Relaxed structures from a DFT study of these cases:
- an O vacancy with added H near the interface of amorphous HfO2 on amorphous InGaZn4O7
- an O vacancy near the interface of amorphous HfO2 on amorphous InGaZn4O7

They can include metastable forms and reference structures, such as a clean host or a free molecule. Learned potentials proposed many of the starting structures, and made any amorphous part.

A periodic cell (Ga11HHf40In11O156Zn44, charge +2, net moment 1 μB), relaxed in r2SCAN:
263
Lattice="11 0 0 0 11 0 0 0 26.5684" pbc="T T T"
O 4.379 8.556 0.134
O 10.945 7.09 0.525
O 2.953 6.412 0.628
O 9.714 9.469 0.827
In 1.516 2.45 0.868
O 6.751 8.937 0.939
Zn 0.166 10.746 1.046
Zn 7.34 7.084 1.128
O 6.17 5.53 1.31
Zn 5.891 1.76 1.484
O 1.268 4.42 1.465
Zn 2.864 8.319 1.468
O 1.865 9.92 1.461
O 5.163 10.945 1.544
In 7.991 10.469 1.598
O 10.871 1.532 1.997
Zn 4.418 5.966 1.982
Zn 10.177 7.895 2.172
Zn 3.315 10.997 2.194
O 7.805 1.413 2.28
O 2.636 1.807 2.501
O 5.377 3.234 2.582
O 8.902 4.097 2.636
Zn 5.538 9.091 2.567
Ga 9.307 2.334 2.746
Zn 6.927 4.33 2.686
O 8.43 7.234 2.769
O 4.222 7.755 2.868
Zn 1.446 5.126 3.222
O 3.427 5.378 3.6
O 0.111 6.49 3.624
O 7.048 9.934 3.588
Zn 0.975 1.798 3.73
In 3.727 3.185 3.77
O 10.256 9.149 3.887
O 3.994 10.518 4.03
In 9.053 5.674 4.095
Zn 5.783 0.217 4.39
O 1.701 3.489 4.441
O 9.956 1.848 4.488
Zn 8.219 8.663 4.452
O 7.104 4.838 4.604
Ga 3.588 6.995 4.613
O 2.183 8.325 4.56
Zn 10.137 10.911 4.706
Ga 0.399 7.932 4.756
O 5.023 2.025 5.044
O 1.259 0.262 5.112
Ga 2.726 9.991 5.188
Zn 6.375 3.324 5.458
O 8.28 7.163 5.653
O 5.049 7.343 5.68
O 10.062 4.924 5.836
Zn 1.053 4.648 5.923
Zn 6.53 6.107 6.05
Zn 9.562 3.034 6.086
O 8.904 10.354 6.1
O 2.385 6.067 6.246
O 5.995 10.813 6.387
O 0.1 7.922 6.572
Ga 1.173 1.312 6.665
O 7.77 2.371 6.724
Zn 5.362 8.951 6.682
Zn 4.668 1.278 6.79
Ga 7.685 0.456 6.918
O 0.445 2.957 6.949
O 5.362 4.473 6.871
O 3.265 9.436 6.91
In 9.488 6.53 7.284
O 2.845 1.089 7.423
Zn 3.708 5.257 7.446
Zn 10.197 9.538 7.365
Zn 1.984 7.641 7.554
O 0.109 0.259 7.762
O 7.68 5.449 7.931
O 6.353 8.31 8.293
In 6.613 3.582 8.374
O 5.215 1.984 8.547
Ga 2.654 10.43 8.487
O 7.69 0.218 8.741
Zn 0.645 3.864 8.728
O 10.758 5.593 8.701
O 3.514 6.866 8.825
O 9.428 8.387 8.784
O 2.613 4.117 8.881
O 1.484 9.042 8.927
Zn 3.312 2.328 9.218
Zn 4.626 8.361 9.351
Ga 0.24 0.931 9.478
In 6.699 6.438 9.467
Zn 5.795 0.488 9.611
O 4.211 10.243 9.61
In 7.715 9.306 9.778
O 2.038 0.757 9.866
O 10.676 2.6 9.877
O 5.375 4.868 10.06
In 10.915 8.975 10.344
Zn 8.342 1.313 10.378
O 7.366 3.026 10.389
In 3.317 5.474 10.418
Ga 10.278 5.958 10.401
O 10.071 10.958 10.484
O 8.417 6.198 10.772
O 6.1 7.992 10.79
O 3.983 2.115 11.122
O 6.966 10.991 11.147
O 0.49 7.121 11.172
Zn 5.541 3.311 11.343
Zn 8.383 4.322 11.401
In 3.343 0.014 11.53
O 8.935 8.889 11.534
O 10.363 4.583 11.676
Zn 10.716 2.659 11.838
O 1.576 9.828 11.964
O 2.232 4.635 12.066
O 3.714 6.886 12.092
Zn 2.116 7.991 12.101
Zn 9.24 10.644 12.302
Zn 2.637 2.696 12.442
Zn 8.217 7.363 12.441
Ga 5.168 7.988 12.396
O 9.086 1.622 12.519
O 4.677 9.736 12.59
Zn 0.602 5.593 12.884
Zn 6.304 10.816 12.969
O 0.91 1.815 13.152
O 5.02 4.006 13.163
O 8.014 4.326 13.314
O 6.434 7.096 13.446
O 3.633 0.91 13.57
Zn 3.389 5.163 13.62
Zn 1.005 10.851 13.58
O 6.404 1.688 13.738
Ga 8.018 2.503 13.701
O 9.513 6.764 13.805
O 1.419 7.285 13.778
Zn 6.31 5.167 13.868
O 10.136 10.028 13.969
Zn 10.755 8.167 14.293
O 7.058 9.573 14.312
O 2.843 3.233 14.4
O 10.979 4.448 14.507
Hf 4.688 2.355 14.694
Zn 3.945 10.353 14.723
O 4.358 8.418 14.93
Hf 0.946 2.841 15.043
Hf 9.207 5.306 15.095
O 1.911 10.034 15.13
O 8.681 3.086 15.417
O 3.052 5.858 15.449
Hf 8.697 10.045 15.424
Hf 2.489 7.774 15.486
Hf 6.407 7.865 15.489
O 7.191 5.682 15.584
H 7.894 3.249 16.018
O 4.858 0.839 16.085
O 10.846 1.529 16.071
O 5.003 3.87 16.074
O 8.392 8.154 16.087
O 0.536 7.911 16.188
O 7.791 0.607 16.275
O 1.837 3.416 16.784
O 10.108 9.908 16.836
O 9.628 5.849 16.959
O 5.356 6.756 16.975
O 5.995 9.26 16.977
Hf 3.348 4.722 17.135
Hf 1.159 10.232 17.083
Hf 9.132 1.869 17.338
O 2.793 8.864 17.29
Hf 6.505 4.981 17.469
Hf 6.017 0.238 17.578
O 7.637 3.345 17.618
Hf 10.07 7.814 17.563
O 2.077 0.771 17.836
O 10.346 3.436 18.078
Hf 4.497 8.146 18.161
O 2.934 6.32 18.315
O 10.453 0.885 18.541
Hf 1.043 2.331 18.465
O 4.902 4.429 18.539
O 7.801 0.7 18.775
O 7.669 6 18.791
O 0.383 9.181 18.8
O 8.696 8.68 18.893
O 4.832 10.091 18.872
O 0.067 6.529 19.028
Hf 9.51 5.019 19.126
O 5.356 1.634 19.239
O 2.38 3.85 19.169
Hf 9.411 10.534 19.657
O 5.571 7.529 19.794
Hf 1.776 5.686 20.033
Hf 4.264 3.341 20.12
O 8.661 3.503 20.269
Hf 7.649 7.662 20.298
Hf 4.451 0.053 20.544
Hf 7.24 1.982 20.532
O 0.758 2.067 20.506
O 2.468 10.494 20.514
O 2.695 7.557 20.642
Hf 1.218 8.953 20.592
O 10.91 4.639 20.7
O 8.947 6.345 20.944
O 9.015 1.064 20.964
O 5.966 3.537 21.11
O 10.917 10.44 21.103
O 3.461 1.76 21.162
O 3.526 5.007 21.192
O 8.398 9.483 21.268
O 6.248 0.457 21.436
Hf 10.116 2.72 21.524
Hf 4.664 7.378 21.671
O 4.697 9.478 21.841
Hf 1.67 0.854 21.884
O 10.953 7.982 22.029
O 6.685 7.995 22.157
O 1.355 5.891 22.29
Hf 10.179 5.874 22.474
O 5.732 5.894 22.584
O 7.714 2.506 22.654
Hf 6.559 9.994 22.805
O 1.695 3.14 22.918
O 1.706 9.654 22.897
Hf 9.867 9.896 22.858
O 10.887 1.169 22.955
Hf 6.499 4.106 23.05
Hf 2.877 4.624 23.13
O 10.245 3.913 23.159
O 3.55 7.257 23.346
O 8.242 5.475 23.465
Hf 1.507 7.657 23.472
O 4.579 3.48 23.634
O 8.261 10.897 23.553
O 2.492 0.92 23.76
O 8.787 8.308 23.79
Hf 7.095 7.076 24.116
O 5.704 0.554 24.221
O 10.897 6.705 24.439
Hf 0.485 2.449 24.542
O 5.998 8.854 24.522
Hf 7.709 1.485 24.693
O 10.831 9.626 24.675
O 2.393 5.665 24.815
Hf 4.076 1.863 24.884
Zn 9.112 4.143 24.909
O 7.184 3.558 25.002
Hf 1.879 10.397 24.97
O 9.515 2.065 25.1
O 5.586 6.045 25.204
O 2.157 8.388 25.263
Hf 3.899 7.114 25.466
O 2.376 2.894 25.573
Hf 9.834 8.096 25.644
O 10.942 4.109 25.701
O 3.653 0.015 25.815
O 8.171 7.001 25.908
O 0.824 0.84 26.001
Hf 5.531 10.143 26.131
O 7.284 0.322 26.305
Zn 5.913 4.371 26.312
O 5.144 2.558 26.391
Hf 1.081 5.603 26.428

A periodic cell (Ga11HHf40In11O156Zn44, charge +1), relaxed in r2SCAN:
263
Lattice="11 0 0 0 11 0 0 0 26.5684" pbc="T T T"
O 4.345 8.59 0.185
O 10.951 7.125 0.567
O 2.936 6.452 0.663
In 1.443 2.517 0.853
O 9.698 9.479 0.926
O 6.693 8.91 1.043
Zn 0.118 10.798 1.055
Zn 7.314 7.067 1.161
O 6.155 5.492 1.258
O 1.849 9.963 1.393
Zn 5.892 1.764 1.507
O 1.23 4.474 1.475
Zn 2.813 8.332 1.491
O 5.137 10.973 1.575
In 7.969 10.392 1.754
O 10.823 1.562 2.031
Zn 4.413 5.967 1.975
Zn 3.279 0.041 2.167
Zn 10.149 7.872 2.214
O 7.769 1.375 2.366
O 2.59 1.841 2.487
O 5.315 3.25 2.537
Zn 5.472 9.1 2.632
O 8.848 4.082 2.691
Zn 6.874 4.34 2.689
Ga 9.262 2.323 2.807
O 8.405 7.223 2.805
O 4.178 7.743 2.898
Zn 1.439 5.15 3.228
O 3.424 5.377 3.615
Zn 0.95 1.822 3.725
O 0.084 6.484 3.663
O 6.999 9.908 3.681
In 3.699 3.191 3.764
O 10.224 9.152 3.941
O 3.967 10.528 4.009
In 9 5.68 4.137
Zn 5.746 0.228 4.424
O 9.94 1.844 4.538
O 1.68 3.505 4.451
O 7.035 4.863 4.611
Ga 3.571 6.994 4.639
O 2.155 8.332 4.578
Zn 8.209 8.714 4.604
Ga 0.373 7.927 4.787
Zn 10.149 10.914 4.77
O 5.012 2.045 5.039
O 1.258 0.278 5.1
Ga 2.716 10 5.184
Zn 6.365 3.338 5.5
O 8.236 7.154 5.71
O 5.018 7.362 5.726
Zn 1.02 4.673 5.928
O 10.019 4.934 5.869
Zn 9.55 3.039 6.128
Zn 6.488 6.116 6.107
O 8.867 10.328 6.122
O 2.373 6.077 6.25
O 5.979 10.823 6.418
O 0.069 7.899 6.592
Ga 1.173 1.337 6.652
O 7.754 2.388 6.735
Zn 4.665 1.304 6.794
Zn 5.336 8.951 6.788
Ga 7.673 0.471 6.945
O 0.447 2.981 6.937
O 5.339 4.479 6.885
O 3.273 9.46 6.896
In 9.44 6.54 7.349
O 2.842 1.105 7.4
Zn 10.207 9.532 7.412
Zn 3.695 5.277 7.474
Zn 1.989 7.654 7.551
O 0.062 0.294 7.697
O 7.609 5.502 8.014
O 6.333 8.329 8.396
O 5.221 2.003 8.533
In 6.56 3.646 8.452
Ga 2.652 10.44 8.477
Zn 0.626 3.86 8.737
O 10.661 5.54 8.743
O 7.7 0.252 8.757
O 3.489 6.901 8.84
O 9.395 8.347 8.779
O 1.427 9.078 8.828
O 2.594 4.132 8.857
Zn 3.293 2.346 9.232
Ga 0.214 0.897 9.446
Zn 4.637 8.34 9.518
Zn 5.745 0.5 9.614
O 4.182 10.233 9.603
In 6.723 6.441 9.651
O 2.021 0.759 9.824
O 10.659 2.57 9.824
In 7.722 9.318 9.829
O 5.329 4.868 10.023
In 10.957 8.902 10.342
Zn 8.246 1.349 10.405
In 3.288 5.498 10.416
O 10.088 10.825 10.372
O 7.355 3.122 10.457
Ga 10.236 5.898 10.468
O 8.398 6.101 10.942
O 6.052 7.963 10.927
O 4.022 2.093 11.066
O 0.54 7.053 11.089
O 6.899 10.946 11.093
Zn 5.545 3.318 11.369
O 8.94 8.819 11.537
In 3.321 10.984 11.531
Zn 8.394 4.26 11.724
O 10.376 4.539 11.72
Zn 10.771 2.629 11.784
O 1.571 9.794 11.905
O 2.304 4.567 12.019
O 3.717 6.863 12.099
O 9.065 1.573 12.236
Zn 2.108 7.979 12.152
Zn 9.427 10.601 12.239
Zn 2.68 2.637 12.46
Zn 8.266 7.365 12.605
O 4.69 9.707 12.588
Ga 5.163 7.906 12.659
Zn 0.693 5.453 12.934
Zn 6.369 10.709 12.935
O 0.954 1.868 13.047
O 5.169 3.986 13.163
O 3.665 0.917 13.468
Zn 3.521 5.104 13.538
O 6.536 6.938 13.511
O 6.462 1.566 13.714
O 8.211 4.043 13.715
O 1.395 7.152 13.735
Zn 1.041 10.907 13.7
Ga 8.193 2.178 13.766
O 10.202 9.955 13.871
O 9.479 6.681 14.018
Zn 6.457 4.988 14.147
Zn 10.766 8.116 14.298
O 7.178 9.535 14.297
O 2.949 3.235 14.421
O 0.067 4.411 14.48
Zn 4.083 10.247 14.59
Hf 4.752 2.228 14.664
O 4.563 8.213 14.735
O 2.186 9.696 14.853
O 9.176 1.446 15.105
Hf 1.074 2.757 15.148
Hf 9.405 5.186 15.324
O 3.208 5.812 15.331
Hf 2.565 7.736 15.385
Hf 8.739 10.3 15.376
O 1.058 0.831 15.534
Hf 6.541 7.776 15.573
O 7.362 5.793 15.739
O 4.777 0.675 16.012
O 5.269 3.797 15.98
O 0.649 7.807 16.148
O 8.453 8.347 16.208
H 8.234 3.8 16.338
O 10.329 9.966 16.549
O 7.597 0.422 16.646
O 10.642 2.991 16.699
O 2.123 3.339 16.868
Hf 1.364 10.334 16.873
Hf 3.533 4.744 17.001
O 5.368 6.518 17.04
O 5.866 9.053 17.031
Hf 8.869 2.062 17.171
O 9.851 5.953 17.183
O 2.905 8.794 17.172
Hf 10.141 8.073 17.439
Hf 6.625 4.724 17.483
Hf 5.84 0.017 17.649
O 1.877 0.793 18.085
Hf 4.435 7.924 18.207
O 10.081 0.968 18.307
O 7.325 2.881 18.305
O 2.994 6.233 18.316
Hf 0.817 2.418 18.402
O 4.887 4.242 18.493
O 0.376 9.399 18.62
O 7.677 5.796 18.843
O 8.82 8.64 18.997
O 4.668 9.877 18.966
O 7.374 0.166 19.109
O 9.882 3.451 19.107
O 5.062 1.483 19.18
Hf 9.64 5.416 19.221
O 2.144 3.839 19.337
O 0.27 6.878 19.315
Hf 9.289 10.632 19.622
O 5.648 7.481 19.856
Hf 4.034 3.204 20.033
Hf 1.86 5.711 20.126
Hf 7.069 1.964 20.229
Hf 7.639 7.784 20.383
Hf 1.041 8.816 20.382
O 0.675 1.944 20.457
O 2.764 7.625 20.601
O 2.378 10.321 20.573
Hf 4.34 10.978 20.559
O 8.914 1.256 20.792
O 10.885 4.826 20.855
O 8.929 6.442 20.998
O 5.697 3.3 21.099
O 10.829 10.365 21.068
O 3.316 1.652 21.192
O 3.565 5.015 21.173
Hf 10.096 2.836 21.371
O 8.313 9.598 21.363
O 6.129 0.59 21.495
O 8.089 3.463 21.501
Hf 4.669 7.447 21.679
Hf 1.565 0.733 21.834
O 4.699 9.496 21.929
O 10.924 8.014 22.088
O 6.681 8.046 22.233
O 1.436 5.991 22.336
Hf 10.213 5.924 22.534
O 5.766 5.906 22.578
Hf 6.579 4.155 22.734
Hf 6.566 10.108 22.804
O 10.811 1.222 22.894
Hf 9.877 9.958 22.91
O 1.743 3.286 22.968
O 1.589 9.762 23.035
Hf 2.982 4.7 23.147
O 10.286 3.896 23.156
O 3.577 7.292 23.372
O 8.263 0.091 23.55
O 8.327 5.587 23.513
Hf 1.528 7.744 23.471
O 4.625 3.499 23.609
O 2.358 1.021 23.805
O 8.775 8.427 23.867
Hf 7.113 7.127 24.156
O 5.763 0.56 24.274
Hf 0.529 2.475 24.456
O 10.948 6.775 24.496
O 7.213 3.445 24.57
O 6.001 8.89 24.572
Hf 4.086 1.915 24.839
Zn 9.144 4.097 24.802
O 10.767 9.746 24.798
Hf 7.67 1.416 24.945
O 2.459 5.683 24.869
O 9.496 2.095 25.133
Hf 1.852 10.46 25.05
O 5.596 6.092 25.228
O 2.16 8.43 25.284
Hf 3.896 7.156 25.485
O 2.5 2.913 25.648
O 0.013 4.104 25.686
Hf 9.842 8.153 25.696
O 3.68 0.055 25.785
O 8.171 7.069 25.957
O 0.803 0.926 26.053
Zn 5.919 4.383 26.144
Hf 5.513 10.13 26.177
O 5.436 2.506 26.271
O 7.33 0.211 26.446
Hf 1.081 5.648 26.411

A periodic cell (Ga11HHf40In11O156Zn44, charge +3), relaxed in r2SCAN:
263
Lattice="11 0 0 0 11 0 0 0 26.5684" pbc="T T T"
O 4.362 8.549 0.2
O 10.965 7.077 0.505
O 2.968 6.407 0.637
O 9.727 9.449 0.825
In 1.478 2.434 0.885
O 6.735 8.931 0.983
Zn 0.184 10.72 1.049
Zn 7.344 7.078 1.113
O 6.177 5.518 1.301
Zn 5.89 1.77 1.502
O 1.258 4.413 1.472
Zn 2.845 8.289 1.498
O 1.848 9.887 1.564
In 8.006 10.454 1.587
O 5.151 10.956 1.572
O 10.857 1.507 2.022
Zn 4.423 5.955 1.986
Zn 10.185 7.872 2.154
Zn 3.303 10.985 2.23
O 7.803 1.397 2.266
O 2.623 1.799 2.516
O 5.386 3.232 2.619
Zn 5.539 9.076 2.606
O 8.899 4.081 2.658
Zn 6.928 4.342 2.692
Ga 9.297 2.316 2.76
O 8.438 7.215 2.77
O 4.23 7.734 2.905
Zn 1.448 5.116 3.224
O 3.425 5.365 3.616
O 0.112 6.48 3.637
O 7.056 9.931 3.608
Zn 0.967 1.785 3.744
In 3.718 3.173 3.774
O 10.245 9.137 3.906
In 9.06 5.66 4.106
O 4.001 10.503 4.06
Zn 5.789 0.207 4.411
Zn 8.22 8.629 4.426
O 9.943 1.835 4.507
O 1.695 3.476 4.459
O 7.107 4.833 4.622
Ga 3.595 6.984 4.625
O 2.181 8.307 4.595
Zn 10.124 10.898 4.717
Ga 0.392 7.923 4.769
O 1.259 0.253 5.131
O 5.019 2.015 5.06
Ga 2.721 9.979 5.206
Zn 6.361 3.323 5.462
O 8.285 7.154 5.664
O 5.04 7.329 5.72
Zn 1.051 4.633 5.938
O 10.06 4.912 5.855
Zn 9.555 3.023 6.098
Zn 6.533 6.102 6.063
O 8.913 10.378 6.14
O 2.375 6.05 6.276
O 5.998 10.809 6.413
O 0.094 7.91 6.589
Ga 1.174 1.299 6.682
Zn 5.368 8.947 6.702
Zn 4.665 1.27 6.803
O 7.761 2.377 6.751
O 5.361 4.463 6.887
O 3.257 9.432 6.931
Ga 7.684 0.462 6.951
O 0.437 2.938 6.969
In 9.488 6.518 7.299
O 2.848 1.092 7.443
Zn 10.186 9.525 7.379
Zn 3.715 5.258 7.463
Zn 1.992 7.636 7.562
O 0.151 0.217 7.788
O 7.668 5.451 7.95
O 6.362 8.308 8.312
In 6.605 3.587 8.396
Ga 2.641 10.422 8.504
O 5.222 1.983 8.555
Zn 0.642 3.847 8.748
O 10.727 5.563 8.728
O 7.693 0.222 8.773
O 3.534 6.858 8.835
O 9.416 8.368 8.801
O 2.607 4.119 8.903
O 1.499 9.01 8.96
Zn 3.31 2.328 9.224
Zn 4.631 8.359 9.37
Ga 0.237 0.903 9.501
In 6.712 6.437 9.498
Zn 5.789 0.484 9.617
O 4.21 10.239 9.614
In 7.718 9.309 9.809
O 2.04 0.749 9.881
O 10.68 2.573 9.894
O 5.38 4.867 10.057
Zn 8.312 1.312 10.45
O 7.361 3.036 10.408
In 3.327 5.479 10.436
Ga 10.258 5.914 10.434
In 10.913 8.937 10.352
O 10.069 10.91 10.482
O 8.401 6.144 10.816
O 6.115 7.992 10.801
O 3.988 2.125 11.114
O 0.48 7.088 11.189
O 6.941 10.979 11.157
Zn 5.548 3.316 11.364
In 3.345 0.019 11.538
Zn 8.38 4.274 11.506
O 8.935 8.856 11.561
O 10.367 4.548 11.708
Zn 10.718 2.631 11.854
O 1.569 9.848 11.972
O 2.264 4.645 12.081
O 3.711 6.923 12.054
Zn 2.123 8.021 12.121
Zn 9.268 10.617 12.31
Ga 5.175 7.993 12.406
O 9.079 1.585 12.512
Zn 2.661 2.706 12.462
Zn 8.233 7.32 12.482
O 4.673 9.736 12.581
Zn 0.626 5.623 12.886
Zn 6.273 10.863 12.984
O 0.924 1.826 13.167
O 5.012 4.029 13.159
O 8.044 4.242 13.419
O 6.423 7.063 13.446
O 3.707 0.939 13.541
Zn 1.011 10.855 13.605
Zn 3.369 5.17 13.676
O 6.465 1.72 13.762
O 9.519 6.655 13.808
O 1.424 7.342 13.792
Ga 8.15 2.422 13.888
Zn 6.346 5.12 13.909
O 10.146 10.013 13.99
Zn 10.697 8.104 14.279
O 7.035 9.564 14.277
O 2.844 3.226 14.428
O 0.178 4.586 14.542
Hf 4.732 2.373 14.689
Zn 3.966 10.399 14.766
O 4.364 8.441 14.938
Hf 0.954 2.855 15.058
Hf 9.285 5.149 15.122
O 1.961 10.108 15.148
O 9.181 2.974 15.367
Hf 8.667 10.037 15.387
O 3.052 5.92 15.479
Hf 2.479 7.863 15.506
Hf 6.425 7.863 15.459
O 7.254 5.679 15.587
O 5.039 3.917 16.045
O 8.419 8.142 16.02
O 4.873 0.863 16.079
O 0.135 1.298 16.104
O 7.791 0.676 16.153
O 0.49 8.11 16.16
O 1.869 3.414 16.798
O 6.04 9.277 16.935
O 9.926 10.035 16.945
O 9.691 5.854 16.969
O 5.397 6.761 16.972
Hf 1.05 10.411 17.04
Hf 3.361 4.74 17.132
Hf 9.251 1.81 17.179
O 2.79 8.873 17.311
Hf 6.499 5.043 17.411
Hf 10.055 7.837 17.528
Hf 6.061 0.243 17.553
O 7.672 3.284 17.666
O 2.15 0.756 17.939
O 10.371 3.415 18.01
Hf 4.502 8.171 18.138
O 2.984 6.32 18.336
O 10.539 0.903 18.517
Hf 1.099 2.334 18.492
O 4.941 4.403 18.514
H 7.884 3.338 18.635
O 7.853 0.663 18.701
O 7.703 5.912 18.775
O 8.634 8.611 18.806
O 0.308 9.236 18.759
O 4.871 10.09 18.834
O 0.127 6.581 19.041
Hf 9.614 5.055 19.098
O 5.405 1.617 19.233
O 2.421 3.86 19.189
Hf 9.459 10.474 19.538
O 5.6 7.539 19.777
Hf 4.306 3.332 20.112
O 8.649 3.433 20.115
Hf 1.827 5.685 20.053
Hf 7.68 7.647 20.303
Hf 4.428 0.034 20.494
O 0.774 2.072 20.523
Hf 1.206 8.923 20.515
O 2.474 10.452 20.474
Hf 7.254 1.873 20.563
O 2.719 7.561 20.649
O 10.932 4.615 20.668
O 9.04 0.981 20.924
O 8.969 6.302 20.944
O 3.46 1.74 21.124
O 6.001 3.472 21.123
O 8.592 9.353 21.139
O 10.978 10.437 21.084
O 3.608 5.04 21.177
O 6.222 0.392 21.433
Hf 10.095 2.683 21.494
Hf 4.691 7.354 21.637
O 4.621 9.467 21.839
Hf 1.662 0.8 21.858
O 0.003 7.976 22.002
O 6.689 8.078 22.169
O 1.387 5.884 22.268
O 5.835 5.894 22.541
Hf 10.215 5.866 22.481
O 7.797 2.481 22.611
Hf 9.821 9.85 22.771
O 10.893 1.201 22.911
O 1.77 9.667 22.897
Hf 6.332 10.03 22.93
O 1.761 3.212 22.966
Hf 6.542 4.08 23.039
O 10.269 3.896 23.116
Hf 2.953 4.675 23.134
O 3.589 7.189 23.324
Hf 1.557 7.671 23.434
O 8.27 5.436 23.504
O 8.177 10.806 23.489
O 4.622 3.478 23.646
O 8.845 8.218 23.733
O 2.432 0.965 23.772
Hf 7.119 7.068 24.076
O 5.659 0.538 24.239
O 10.957 6.694 24.421
Hf 0.54 2.446 24.506
O 5.899 8.789 24.586
O 10.827 9.62 24.624
Hf 7.762 1.428 24.676
O 2.449 5.658 24.84
Hf 4.045 1.891 24.918
Zn 9.138 4.096 24.884
Hf 1.862 10.393 24.943
O 7.199 3.48 24.98
O 9.549 2.019 25.063
O 5.607 6.014 25.179
O 2.202 8.392 25.233
Hf 3.941 7.126 25.468
O 2.384 2.894 25.624
Hf 9.869 8.081 25.607
O 10.96 4.088 25.681
O 3.633 0.015 25.815
O 8.168 7.054 25.896
O 0.827 0.825 26.018
Hf 5.492 10.135 26.2
O 7.292 0.278 26.279
Zn 5.931 4.357 26.282
O 5.142 2.557 26.414
Hf 1.106 5.584 26.415
